Relaxed crystal structures

HfTiO4 (P-4m2), relaxed in HSE06:
{"group": "P-4m2", "cell": {"a": 3.471, "c": 5.18}, "sites": [["Hf", "1a", 0, 0, 0], ["Ti", "1c", 0.5, 0.5, 0.5], ["O", "2g", 0, 0.5, 0.1916], ["O", "2g", 0, 0.5, 0.6686]]}

RaHfO3 (Pm-3m), relaxed in HSE06:
{"group": "Pm-3m", "cell": {"a": 4.213}, "sites": [["Ra", "1a", 0, 0, 0], ["Hf", "1b", 0.5, 0.5, 0.5], ["O", "3c", 0, 0.5, 0.5]]}

Na2HfO3 (Immm), relaxed in HSE06:
{"group": "Immm", "cell": {"a": 3.192, "b": 10.352, "c": 4.315}, "sites": [["Hf", "2a", 0, 0, 0], ["Na", "4g", 0, 0.3233, 0], ["O", "2c", 0.5, 0.5, 0], ["O", "4h", 0, 0.3669, 0.5]]}

K2HfO3 (Immm), relaxed in r2SCAN:
{"group": "Immm", "cell": {"a": 3.236, "b": 12.087, "c": 4.511}, "sites": [["Hf", "2a", 0, 0, 0], ["K", "4g", 0, 0.3185, 0], ["O", "2c", 0.5, 0.5, 0], ["O", "4h", 0, 0.3883, 0.5]]}

HfSnO4 (P-4m2), relaxed in HSE06:
{"group": "P-4m2", "cell": {"a": 3.558, "c": 5.337}, "sites": [["Hf", "1a", 0, 0, 0], ["Sn", "1c", 0.5, 0.5, 0.5], ["O", "2g", 0, 0.5, 0.1819], ["O", "2g", 0, 0.5, 0.6829]]}
